Relaxed surfaces of CuIn4Nb5O20 (P-1)

Miller indices refer to the conventional cell with roughly a = 11.4 Å, b = 5.8 Å, c = 10.8 Å, alpha = 89.6°, beta = 92.3°, gamma = 89.0°. A slab's termination, or an adsorbate's site, needn't be the most stable one. Unless it was free, the lattice is the bulk crystal's, which may come from another functional.

A (010) slab with H added as an adsorbate (4 Cu, 1 H, 16 In, 20 Nb and 80 O atoms, net moment 0.5 μB), relaxed in r2SCAN with the first 40 atoms held:
121
Lattice="10.7885 0 0 -0.377 11.4106 0 0 0 25.3481" pbc="T T F"
O 9.026 1.666 6.337
O 5.352 3.316 6.277
O 2.387 3.947 6.277
O 9.552 5.567 6.344
O 6.667 6.284 6.345
O 3.045 7.903 6.275
O 0.08 8.534 6.273
O 7.195 10.187 6.337
O 1.278 1.013 6.621
O 4.157 10.842 6.621
In 7.187 2.508 6.844
In 9.035 9.343 6.844
In 0.592 4.766 6.934
In 4.839 7.087 6.934
Cu 2.906 0.221 7.06
Nb 3.859 3.589 7.358
Nb 1.572 8.262 7.356
Nb 10.443 1.313 7.518
Nb 8.11 5.925 7.464
Nb 5.779 10.539 7.518
O 3.642 1.716 7.91
O 4.112 5.475 7.95
O 1.321 6.376 7.949
O 1.792 10.135 7.905
O 6.409 1.001 7.982
O 10.623 3.212 8.043
O 7.828 4.045 8.027
O 8.393 7.806 8.026
O 5.598 8.64 8.043
O 9.814 10.852 7.979
O 5.18 3.236 9.115
O 2.461 4.024 9.069
O 9.49 5.492 9.145
O 6.732 6.36 9.145
O 2.973 7.827 9.067
O 0.251 8.616 9.111
O 0.944 0.976 9.227
O 9.032 1.656 9.209
O 7.192 10.195 9.208
O 4.491 10.877 9.227
Nb 2.716 5.928 9.546
Nb 5.089 1.354 9.649
Nb 9.259 3.563 9.643
Nb 6.947 8.282 9.633
Nb 0.353 10.499 9.641
In 5.993 4.781 10.32
In 10.236 7.06 10.307
In 1.806 2.506 10.361
In 3.634 9.359 10.382
Cu 8.293 0.213 10.505
O 1.272 6.026 10.748
O 9.61 10.635 10.719
O 6.584 1.188 10.801
O 3.62 1.47 10.777
O -0.075 3.484 10.842
O 7.797 3.746 10.805
O 4.159 5.805 10.754
O 8.411 8.075 10.796
O 5.494 8.366 10.83
O 1.835 10.396 10.792
O 9.003 1.437 12.028
O 0.097 8.339 12.044
O 1.256 1.209 12.121
O 5.346 3.474 12.098
O 2.425 3.762 12.09
O 9.546 5.828 12.138
O 6.633 6.025 12.117
O 3.008 8.12 12.097
O 7.186 10.385 12.111
O 4.239 10.731 12.273
Cu 2.906 0.225 12.394
In 7.189 2.444 12.529
In 0.605 4.808 12.514
In 4.801 7.045 12.503
In 9.026 9.329 12.47
Nb 10.516 1.395 13.158
Nb 3.883 3.62 13.249
Nb 1.531 8.284 13.249
Nb 8.086 5.941 13.283
Nb 5.751 10.442 13.314
O 9.856 10.908 13.573
O 3.696 1.696 13.733
O 1.733 10.148 13.745
O 10.645 3.263 13.783
O 7.844 4.02 13.776
O 4.097 5.511 13.77
O 1.305 6.356 13.753
O 8.294 7.821 13.802
O 5.545 8.597 13.774
O 6.774 0.867 14.04
O 0.982 0.986 14.844
O 0.076 8.633 14.825
O 9.096 1.77 14.856
O 5.174 3.228 14.899
O 2.407 4.075 14.861
O 6.674 6.348 14.942
O 2.919 7.82 14.886
O 9.409 5.5 14.967
O 7.125 10.045 14.955
Cu 8.3 0.212 15.127
O 4.432 10.935 15.059
Nb 0.297 10.531 15.335
Nb 2.635 5.945 15.437
Nb 4.705 1.401 15.501
Nb 9.121 3.637 15.477
Nb 6.911 8.199 15.551
In 1.503 2.613 15.948
In 5.857 4.807 15.98
In 10.178 7.099 15.98
In 3.557 9.363 16.049
O 9.393 10.915 16.101
O 3.263 1.707 16.578
O 10.553 3.411 16.644
O 7.628 3.847 16.584
O 4.067 5.62 16.587
O 1.194 6.272 16.566
O 5.399 8.495 16.589
O 1.685 10.166 16.556
O 8.367 7.869 16.651
O 6.108 1.504 16.792
H 6.795 2.174 16.944

A (010) slab with H added as an adsorbate (4 Cu, 1 H, 16 In, 20 Nb and 80 O atoms, net moment 1 μB), relaxed in r2SCAN with the first 40 atoms held:
121
Lattice="10.7885 0 0 -0.377 11.4106 0 0 0 25.3481" pbc="T T F"
O 9.026 1.666 6.337
O 5.352 3.316 6.277
O 2.387 3.947 6.277
O 9.552 5.567 6.344
O 6.667 6.284 6.345
O 3.045 7.903 6.275
O 0.08 8.534 6.273
O 7.195 10.187 6.337
O 1.278 1.013 6.621
O 4.157 10.842 6.621
In 7.187 2.508 6.844
In 9.035 9.343 6.844
In 0.592 4.766 6.934
In 4.839 7.087 6.934
Cu 2.906 0.221 7.06
Nb 3.859 3.589 7.358
Nb 1.572 8.262 7.356
Nb 10.443 1.313 7.518
Nb 8.11 5.925 7.464
Nb 5.779 10.539 7.518
O 3.642 1.716 7.91
O 4.112 5.475 7.95
O 1.321 6.376 7.949
O 1.792 10.135 7.905
O 6.409 1.001 7.982
O 10.623 3.212 8.043
O 7.828 4.045 8.027
O 8.393 7.806 8.026
O 5.598 8.64 8.043
O 9.814 10.852 7.979
O 5.18 3.236 9.115
O 2.461 4.024 9.069
O 9.49 5.492 9.145
O 6.732 6.36 9.145
O 2.973 7.827 9.067
O 0.251 8.616 9.111
O 0.944 0.976 9.227
O 9.032 1.656 9.209
O 7.192 10.195 9.208
O 4.491 10.877 9.227
Nb 5.075 1.353 9.642
Nb 9.262 3.581 9.64
Nb 2.723 5.926 9.555
Nb 6.956 8.27 9.635
Nb 0.361 10.5 9.636
In 5.986 4.792 10.334
In 10.243 7.058 10.327
In 1.779 2.511 10.384
In 3.657 9.341 10.385
Cu 8.3 0.222 10.504
O 6.594 1.207 10.725
O 4.165 5.826 10.748
O 1.275 6.036 10.747
O 9.632 10.645 10.723
O 3.581 1.421 10.818
O -0.084 3.501 10.831
O 7.793 3.746 10.794
O 8.434 8.094 10.778
O 5.52 8.348 10.832
O 1.847 10.424 10.815
O 8.987 1.406 12.041
O 7.239 10.446 12.029
O 5.31 3.486 12.053
O 2.4 3.767 12.07
O 9.559 5.834 12.101
O 6.671 6.017 12.103
O 3.034 8.075 12.075
O 0.119 8.362 12.084
O 4.245 10.649 12.142
O 1.178 1.193 12.16
Cu 2.908 0.215 12.349
In 7.176 2.488 12.494
In 0.605 4.834 12.528
In 4.853 7.037 12.549
In 9.025 9.349 12.455
Nb 10.455 1.407 13.242
Nb 3.855 3.552 13.231
Nb 1.594 8.297 13.238
Nb 5.768 10.503 13.243
Nb 8.117 5.923 13.298
O 3.608 1.654 13.639
O 1.819 10.191 13.631
O 6.329 0.988 13.686
O 10.602 3.257 13.716
O 4.096 5.48 13.735
O 5.609 8.614 13.747
O 9.876 10.843 13.683
O 7.837 4.021 13.781
O 1.327 6.369 13.756
O 8.398 7.834 13.774
O 2.428 4.038 14.845
O 0.99 1.006 14.899
O 9.015 1.727 14.885
O 5.167 3.202 14.89
O 9.496 5.457 14.89
O 6.737 6.391 14.885
O 2.998 7.794 14.853
O 7.203 10.131 14.891
O 4.434 10.854 14.872
O 0.315 8.654 14.977
Nb 0.226 10.559 15.297
Nb 5.039 1.31 15.396
Nb 2.722 5.906 15.41
Nb 9.215 3.556 15.478
Nb 7.039 8.294 15.47
Cu 8.238 0.246 15.92
In 5.992 4.793 15.906
In 10.266 7.023 15.931
In 1.751 2.53 16.03
In 3.773 9.283 15.962
O 6.537 1.031 16.387
O 9.594 10.83 16.361
O 3.5 1.514 16.543
O 4.17 5.579 16.528
O 1.991 10.358 16.545
O -0.081 3.309 16.577
O 7.759 3.936 16.568
O 1.292 6.24 16.553
O 8.5 7.908 16.554
O 5.565 8.517 16.604
H 2.361 11.254 16.728

A (010) slab with H added as an adsorbate (4 Cu, 1 H, 16 In, 20 Nb and 80 O atoms, net moment 1 μB), relaxed in r2SCAN with the first 40 atoms held:
121
Lattice="10.7885 0 0 -0.377 11.4106 0 0 0 25.3481" pbc="T T F"
O 9.026 1.666 6.337
O 5.352 3.316 6.277
O 2.387 3.947 6.277
O 9.552 5.567 6.344
O 6.667 6.284 6.345
O 3.045 7.903 6.275
O 0.08 8.534 6.273
O 7.195 10.187 6.337
O 1.278 1.013 6.621
O 4.157 10.842 6.621
In 7.187 2.508 6.844
In 9.035 9.343 6.844
In 0.592 4.766 6.934
In 4.839 7.087 6.934
Cu 2.906 0.221 7.06
Nb 3.859 3.589 7.358
Nb 1.572 8.262 7.356
Nb 10.443 1.313 7.518
Nb 8.11 5.925 7.464
Nb 5.779 10.539 7.518
O 3.642 1.716 7.91
O 4.112 5.475 7.95
O 1.321 6.376 7.949
O 1.792 10.135 7.905
O 6.409 1.001 7.982
O 10.623 3.212 8.043
O 7.828 4.045 8.027
O 8.393 7.806 8.026
O 5.598 8.64 8.043
O 9.814 10.852 7.979
O 5.18 3.236 9.115
O 2.461 4.024 9.069
O 9.49 5.492 9.145
O 6.732 6.36 9.145
O 2.973 7.827 9.067
O 0.251 8.616 9.111
O 0.944 0.976 9.227
O 9.032 1.656 9.209
O 7.192 10.195 9.208
O 4.491 10.877 9.227
Nb 5.074 1.353 9.641
Nb 9.264 3.581 9.641
Nb 2.719 5.926 9.557
Nb 6.961 8.274 9.637
Nb 0.367 10.5 9.634
In 5.984 4.791 10.327
In 10.242 7.057 10.323
In 1.779 2.511 10.393
In 3.65 9.341 10.381
Cu 8.304 0.228 10.51
O 6.594 1.2 10.724
O 4.166 5.825 10.744
O 9.631 10.655 10.712
O 3.585 1.425 10.821
O -0.083 3.509 10.829
O 7.795 3.752 10.796
O 1.274 6.027 10.75
O 8.432 8.101 10.789
O 5.517 8.354 10.824
O 1.847 10.43 10.823
O 8.991 1.411 12.037
O 5.316 3.482 12.043
O 0.128 8.362 12.035
O 2.402 3.764 12.089
O 9.56 5.849 12.113
O 6.67 6.02 12.103
O 3.026 8.081 12.062
O 7.245 10.444 12.063
O 1.19 1.194 12.158
O 4.241 10.658 12.152
Cu 2.901 0.223 12.362
In 9.069 9.375 12.449
In 7.179 2.477 12.486
In 0.599 4.822 12.539
In 4.842 7.05 12.532
Nb 3.87 3.542 13.233
Nb 1.573 8.294 13.23
Nb 5.75 10.512 13.24
Nb 10.459 1.35 13.259
Nb 8.105 5.879 13.293
O 6.349 0.985 13.693
O 3.609 1.657 13.657
O 10.617 3.248 13.734
O 4.092 5.49 13.715
O 5.652 8.619 13.712
O 1.853 10.176 13.674
O 9.868 10.859 13.688
O 7.854 4.016 13.767
O 1.338 6.362 13.764
O 8.358 7.864 13.769
O 5.232 3.213 14.845
O 3.019 7.804 14.813
O 0.212 8.642 14.846
O 0.989 0.986 14.899
O 9.035 1.73 14.899
O 2.5 4.044 14.905
O 9.514 5.468 14.887
O 6.737 6.369 14.873
O 4.488 10.855 14.926
O 7.159 10.123 15.018
Nb 7.14 8.283 15.349
Nb 5.099 1.329 15.432
Nb 2.782 5.92 15.389
Nb 0.311 10.54 15.427
Nb 9.298 3.549 15.481
In 6.058 4.747 15.908
In 10.337 7.02 15.906
In 3.542 9.406 15.94
Cu 8.305 0.275 15.981
In 1.814 2.47 16.029
O 6.599 1.076 16.421
O 9.607 10.842 16.415
O 4.299 5.736 16.509
O 1.365 6.268 16.548
O 8.516 7.892 16.508
O 3.63 1.651 16.567
O -0.01 3.302 16.579
O 7.832 3.939 16.571
O 5.369 8.367 16.551
O 1.77 10.205 16.585
H 5.048 7.456 16.734

A (010) slab with H added as an adsorbate (4 Cu, 1 H, 16 In, 20 Nb and 80 O atoms, net moment 1 μB), relaxed in r2SCAN with the first 40 atoms held:
121
Lattice="10.7885 0 0 -0.377 11.4106 0 0 0 25.3481" pbc="T T F"
O 9.026 1.666 6.337
O 5.352 3.316 6.277
O 2.387 3.947 6.277
O 9.552 5.567 6.344
O 6.667 6.284 6.345
O 3.045 7.903 6.275
O 0.08 8.534 6.273
O 7.195 10.187 6.337
O 1.278 1.013 6.621
O 4.157 10.842 6.621
In 7.187 2.508 6.844
In 9.035 9.343 6.844
In 0.592 4.766 6.934
In 4.839 7.087 6.934
Cu 2.906 0.221 7.06
Nb 3.859 3.589 7.358
Nb 1.572 8.262 7.356
Nb 10.443 1.313 7.518
Nb 8.11 5.925 7.464
Nb 5.779 10.539 7.518
O 3.642 1.716 7.91
O 4.112 5.475 7.95
O 1.321 6.376 7.949
O 1.792 10.135 7.905
O 6.409 1.001 7.982
O 10.623 3.212 8.043
O 7.828 4.045 8.027
O 8.393 7.806 8.026
O 5.598 8.64 8.043
O 9.814 10.852 7.979
O 5.18 3.236 9.115
O 2.461 4.024 9.069
O 9.49 5.492 9.145
O 6.732 6.36 9.145
O 2.973 7.827 9.067
O 0.251 8.616 9.111
O 0.944 0.976 9.227
O 9.032 1.656 9.209
O 7.192 10.195 9.208
O 4.491 10.877 9.227
Nb 5.075 1.354 9.642
Nb 9.267 3.58 9.641
Nb 2.712 5.924 9.551
Nb 6.965 8.275 9.638
Nb 0.357 10.499 9.64
In 5.987 4.79 10.324
In 10.243 7.057 10.328
In 1.78 2.507 10.391
In 3.652 9.345 10.374
Cu 8.301 0.226 10.509
O 6.594 1.209 10.726
O 4.166 5.819 10.735
O 9.628 10.648 10.725
O 3.584 1.42 10.821
O -0.082 3.504 10.831
O 7.797 3.763 10.795
O 1.275 6.027 10.754
O 8.431 8.095 10.792
O 5.519 8.352 10.828
O 1.845 10.429 10.82
O 8.978 1.415 12.037
O 5.308 3.49 12.04
O 0.128 8.368 12.036
O 7.237 10.438 12.033
O 2.407 3.767 12.073
O 9.566 5.821 12.112
O 6.659 6.016 12.139
O 3.026 8.084 12.058
O 4.243 10.648 12.144
O 1.188 1.201 12.167
Cu 2.9 0.219 12.357
In 7.182 2.513 12.489
In 4.819 7.029 12.496
In 9.05 9.358 12.49
In 0.612 4.813 12.552
Nb 3.864 3.548 13.235
Nb 1.577 8.306 13.224
Nb 5.766 10.542 13.229
Nb 10.446 1.356 13.25
Nb 8.127 5.916 13.295
O 6.338 0.988 13.659
O 3.605 1.656 13.653
O 10.592 3.247 13.738
O 4.101 5.495 13.728
O 5.63 8.579 13.729
O 1.834 10.196 13.662
O 9.878 10.87 13.684
O 7.836 4.024 13.801
O 1.292 6.386 13.774
O 8.365 7.82 13.761
O 5.218 3.199 14.837
O 2.447 4.052 14.846
O 3.016 7.807 14.835
O 0.222 8.669 14.826
O 0.965 0.999 14.934
O 9.022 1.71 14.907
O 9.474 5.458 14.92
O 7.199 10.127 14.872
O 4.445 10.849 14.884
O 6.79 6.387 14.998
Nb 5.051 1.312 15.411
Nb 2.785 5.921 15.407
Nb 6.848 8.316 15.354
Nb 0.333 10.554 15.414
Nb 9.254 3.53 15.493
In 10.364 7.014 15.811
Cu 8.272 0.229 15.931
In 6.03 4.729 15.932
In 1.796 2.515 16.029
In 3.579 9.384 15.996
O 6.572 1.03 16.376
O 9.571 10.713 16.407
O 4.22 5.566 16.529
O 8.596 8.096 16.534
O 5.451 8.574 16.523
O 3.602 1.655 16.56
O -0.042 3.303 16.583
O 7.798 3.904 16.596
O 1.35 6.26 16.552
O 1.781 10.2 16.567
H 8.93 9.005 16.727

A (010) slab with H added as an adsorbate (4 Cu, 1 H, 16 In, 20 Nb and 80 O atoms, net moment 1 μB), relaxed in r2SCAN with the first 40 atoms held:
121
Lattice="10.7885 0 0 -0.377 11.4106 0 0 0 25.3481" pbc="T T F"
O 9.026 1.666 6.337
O 5.352 3.316 6.277
O 2.387 3.947 6.277
O 9.552 5.567 6.344
O 6.667 6.284 6.345
O 3.045 7.903 6.275
O 0.08 8.534 6.273
O 7.195 10.187 6.337
O 1.278 1.013 6.621
O 4.157 10.842 6.621
In 7.187 2.508 6.844
In 9.035 9.343 6.844
In 0.592 4.766 6.934
In 4.839 7.087 6.934
Cu 2.906 0.221 7.06
Nb 3.859 3.589 7.358
Nb 1.572 8.262 7.356
Nb 10.443 1.313 7.518
Nb 8.11 5.925 7.464
Nb 5.779 10.539 7.518
O 3.642 1.716 7.91
O 4.112 5.475 7.95
O 1.321 6.376 7.949
O 1.792 10.135 7.905
O 6.409 1.001 7.982
O 10.623 3.212 8.043
O 7.828 4.045 8.027
O 8.393 7.806 8.026
O 5.598 8.64 8.043
O 9.814 10.852 7.979
O 5.18 3.236 9.115
O 2.461 4.024 9.069
O 9.49 5.492 9.145
O 6.732 6.36 9.145
O 2.973 7.827 9.067
O 0.251 8.616 9.111
O 0.944 0.976 9.227
O 9.032 1.656 9.209
O 7.192 10.195 9.208
O 4.491 10.877 9.227
Nb 5.082 1.353 9.637
Nb 9.257 3.577 9.638
Nb 2.719 5.925 9.556
Nb 6.964 8.272 9.642
Nb 0.359 10.499 9.638
In 5.983 4.796 10.331
In 10.24 7.056 10.321
In 1.778 2.509 10.385
In 3.65 9.343 10.381
Cu 8.297 0.217 10.508
O 6.595 1.207 10.721
O 4.165 5.833 10.747
O 9.63 10.649 10.723
O 3.582 1.42 10.821
O -0.085 3.495 10.826
O 7.793 3.753 10.794
O 1.274 6.03 10.75
O 8.436 8.102 10.789
O 5.519 8.354 10.831
O 1.844 10.434 10.82
O 8.977 1.418 12.036
O 5.308 3.487 12.031
O 0.134 8.363 12.044
O 7.24 10.437 12.031
O 2.411 3.768 12.065
O 9.571 5.833 12.103
O 6.671 6.016 12.117
O 3.033 8.091 12.075
O 4.239 10.651 12.142
O 1.195 1.21 12.183
Cu 2.917 0.246 12.332
In 7.169 2.502 12.499
In 0.593 4.789 12.526
In 4.85 7.048 12.535
In 9.05 9.369 12.489
Nb 10.432 1.352 13.244
Nb 3.866 3.552 13.23
Nb 1.568 8.224 13.226
Nb 5.76 10.497 13.235
Nb 8.126 5.918 13.294
O 3.608 1.653 13.644
O 6.349 0.972 13.668
O 10.615 3.243 13.742
O 4.113 5.488 13.73
O 1.344 6.353 13.722
O 1.816 10.204 13.667
O 9.909 10.875 13.67
O 7.859 4.024 13.786
O 8.382 7.83 13.76
O 5.627 8.6 13.752
O 5.232 3.198 14.824
O 2.458 4.044 14.843
O 3.026 7.79 14.84
O 0.244 8.629 14.843
O 9.064 1.723 14.909
O 9.528 5.467 14.892
O 6.785 6.379 14.937
O 7.202 10.119 14.884
O 4.444 10.846 14.887
O 0.981 0.989 14.985
Nb 0.6 10.522 15.275
Nb 5.068 1.309 15.404
Nb 2.783 5.908 15.408
Nb 9.283 3.562 15.483
Nb 7.04 8.284 15.456
Cu 8.268 0.233 15.821
In 6.033 4.746 15.907
In 10.302 7.034 15.915
In 3.779 9.284 16.006
In 1.81 2.535 16.057
O 6.589 1.035 16.367
O 9.638 10.674 16.364
O 4.216 5.563 16.531
O 1.33 6.253 16.528
O 8.579 8.048 16.539
O 1.943 10.161 16.494
O 3.617 1.673 16.554
O -0.026 3.322 16.594
O 7.816 3.933 16.57
O 5.585 8.512 16.604
H 9.292 9.798 16.634

A (010) slab (4 Cu, 16 In, 20 Nb and 80 O atoms, net moment 2 μB), relaxed in r2SCAN with the first 40 atoms held:
120
Lattice="10.7885 0 0 -0.377 11.4106 0 0 0 25.3481" pbc="T T F"
O 9.026 1.666 6.337
O 5.352 3.316 6.277
O 2.387 3.947 6.277
O 9.552 5.567 6.344
O 6.667 6.284 6.345
O 3.045 7.903 6.275
O 0.08 8.534 6.273
O 7.195 10.187 6.337
O 1.278 1.013 6.621
O 4.157 10.842 6.621
In 7.187 2.508 6.844
In 9.035 9.343 6.844
In 0.592 4.766 6.934
In 4.839 7.087 6.934
Cu 2.906 0.221 7.06
Nb 3.859 3.589 7.358
Nb 1.572 8.262 7.356
Nb 10.443 1.313 7.518
Nb 8.11 5.925 7.464
Nb 5.779 10.539 7.518
O 3.642 1.716 7.91
O 4.112 5.475 7.95
O 1.321 6.376 7.949
O 1.792 10.135 7.905
O 6.409 1.001 7.982
O 10.623 3.212 8.043
O 7.828 4.045 8.027
O 8.393 7.806 8.026
O 5.598 8.64 8.043
O 9.814 10.852 7.979
O 5.18 3.236 9.115
O 2.461 4.024 9.069
O 9.49 5.492 9.145
O 6.732 6.36 9.145
O 2.973 7.827 9.067
O 0.251 8.616 9.111
O 0.944 0.976 9.227
O 9.032 1.656 9.209
O 7.192 10.195 9.208
O 4.491 10.877 9.227
Nb 5.082 1.354 9.64
Nb 9.264 3.577 9.639
Nb 2.717 5.926 9.557
Nb 6.958 8.274 9.639
Nb 0.351 10.498 9.638
In 5.981 4.797 10.329
In 10.241 7.055 10.328
In 1.792 2.509 10.377
In 3.642 9.342 10.376
Cu 8.3 0.22 10.518
O 6.599 1.208 10.729
O 9.625 10.645 10.73
O 3.594 1.435 10.808
O -0.081 3.487 10.834
O 7.796 3.759 10.791
O 4.162 5.832 10.75
O 1.272 6.02 10.75
O 8.427 8.093 10.79
O 5.515 8.365 10.834
O 1.838 10.414 10.802
O 8.991 1.417 12.041
O 5.314 3.501 12.043
O 0.12 8.351 12.042
O 7.231 10.433 12.041
O 2.402 3.757 12.082
O 9.557 5.829 12.12
O 6.665 6.024 12.12
O 3.032 8.095 12.081
O 1.231 1.187 12.159
O 4.202 10.663 12.16
Cu 2.905 0.219 12.365
In 7.185 2.51 12.489
In 0.59 4.796 12.54
In 4.845 7.056 12.54
In 9.037 9.342 12.488
Nb 10.479 1.344 13.227
Nb 3.872 3.589 13.236
Nb 1.562 8.264 13.234
Nb 5.744 10.508 13.228
Nb 8.111 5.927 13.309
O 6.343 0.979 13.646
O 9.878 10.874 13.646
O 3.649 1.678 13.683
O 10.577 3.226 13.746
O 4.096 5.501 13.735
O 1.338 6.353 13.734
O 5.646 8.626 13.746
O 1.784 10.178 13.679
O 7.861 4.023 13.796
O 8.363 7.83 13.796
O 5.239 3.222 14.837
O 0.195 8.633 14.835
O 1.011 0.993 14.886
O 9.035 1.713 14.941
O 2.436 4.049 14.852
O 9.507 5.473 14.919
O 6.716 6.38 14.919
O 2.996 7.806 14.851
O 7.184 10.141 14.942
O 4.421 10.861 14.886
Nb 5.048 1.326 15.357
Nb 2.716 5.928 15.417
Nb 0.383 10.529 15.357
Nb 9.251 3.586 15.504
Nb 6.97 8.267 15.504
Cu 8.298 0.222 15.809
In 5.989 4.776 15.947
In 10.232 7.079 15.945
In 1.793 2.502 16.019
In 3.64 9.352 16.019
O 6.675 1.014 16.248
O 9.546 10.84 16.25
O 3.632 1.666 16.541
O 4.161 5.574 16.537
O 1.272 6.282 16.537
O 1.799 10.188 16.539
O -0.045 3.308 16.583
O 7.784 3.947 16.591
O 8.437 7.907 16.59
O 5.477 8.545 16.583
